Relaxed structures: LaClAt2

In LaClAt2, every La atom was replaced by Y or Lu. Each began in the structure of LaClAt2, and the atoms and the lattice relaxed within its symmetry.

LaClAt2 (R3m), relaxed in r2SCAN+rVV10 (VASP):
{"group": "R3m", "cell": {"a": 4.87, "c": 23.042}, "sites": [["At", "3a", 0, 0, 0.238], ["At", "3a", 0, 0, 0.429], ["Cl", "3a", 0, 0, 0.6668], ["La", "3a", 0, 0, 0.0002]]}

YClAt2 (R3m), relaxed in rev-vdW-DF2 (VASP):
{"group": "R3m", "cell": {"a": 4.643, "c": 23.028}, "sites": [["At", "3a", 0, 0, 0.5718], ["At", "3a", 0, 0, 0.761], ["Cl", "3a", 0, 0, 0.3333], ["Y", "3a", 0, 0, 0]]}

YClAt2 (R3m), relaxed in r2SCAN+D3(BJ) (VASP):
{"group": "R3m", "cell": {"a": 4.646, "c": 23.281}, "sites": [["At", "3a", 0, 0, 0.2395], ["At", "3a", 0, 0, 0.4275], ["Cl", "3a", 0, 0, 0.6668], ["Y", "3a", 0, 0, 0]]}

YClAt2 (R3m), relaxed in r2SCAN+rVV10 (VASP):
{"group": "R3m", "cell": {"a": 4.646, "c": 23.221}, "sites": [["At", "3a", 0, 0, 0.5721], ["At", "3a", 0, 0, 0.7608], ["Cl", "3a", 0, 0, 0.3332], ["Y", "3a", 0, 0, 0]]}

LuClAt2 (R3m), relaxed in rev-vdW-DF2 (VASP):
{"group": "R3m", "cell": {"a": 4.573, "c": 23.087}, "sites": [["At", "3a", 0, 0, 0.5723], ["At", "3a", 0, 0, 0.7606], ["Cl", "3a", 0, 0, 0.3331], ["Lu", "3a", 0, 0, 0]]}

LuClAt2 (R3m), relaxed in r2SCAN+D3(BJ) (VASP):
{"group": "R3m", "cell": {"a": 4.573, "c": 23.291}, "sites": [["At", "3a", 0, 0, 0.5728], ["At", "3a", 0, 0, 0.7601], ["Cl", "3a", 0, 0, 0.3332], ["Lu", "3a", 0, 0, 0]]}

LuClAt2 (R3m), relaxed in r2SCAN+rVV10 (VASP):
{"group": "R3m", "cell": {"a": 4.569, "c": 23.302}, "sites": [["At", "3a", 0, 0, 0.5728], ["At", "3a", 0, 0, 0.7602], ["Cl", "3a", 0, 0, 0.3332], ["Lu", "3a", 0, 0, 0.9999]]}

YClAt2 (R3m), held on the lattice of LaClAt2, relaxed in HSE06+D3 (VASP):
{"group": "R3m", "cell": {"a": 4.866, "c": 23.437}, "sites": [["At", "3a", 0, 0, 0.245], ["At", "3a", 0, 0, 0.422], ["Cl", "3a", 0, 0, 0.6668], ["Y", "3a", 0, 0, 0.0001]]}

YClAt2 (R3m), held on the lattice of LaClAt2, relaxed in rev-vdW-DF2 (VASP):
{"group": "R3m", "cell": {"a": 4.865, "c": 22.87}, "sites": [["At", "3a", 0, 0, 0.2421], ["At", "3a", 0, 0, 0.425], ["Cl", "3a", 0, 0, 0.6667], ["Y", "3a", 0, 0, 0.0001]]}

YClAt2 (R3m), held on the lattice of LaClAt2, relaxed in r2SCAN+D3(BJ) (VASP):
{"group": "R3m", "cell": {"a": 4.871, "c": 23.111}, "sites": [["At", "3a", 0, 0, 0.5756], ["At", "3a", 0, 0, 0.7573], ["Cl", "3a", 0, 0, 0.3333], ["Y", "3a", 0, 0, 0.9999]]}

YClAt2 (R3m), held on the lattice of LaClAt2, relaxed in r2SCAN+rVV10 (VASP):
{"group": "R3m", "cell": {"a": 4.871, "c": 23.037}, "sites": [["At", "3a", 0, 0, 0.2423], ["At", "3a", 0, 0, 0.4248], ["Cl", "3a", 0, 0, 0.6667], ["Y", "3a", 0, 0, 0.0001]]}
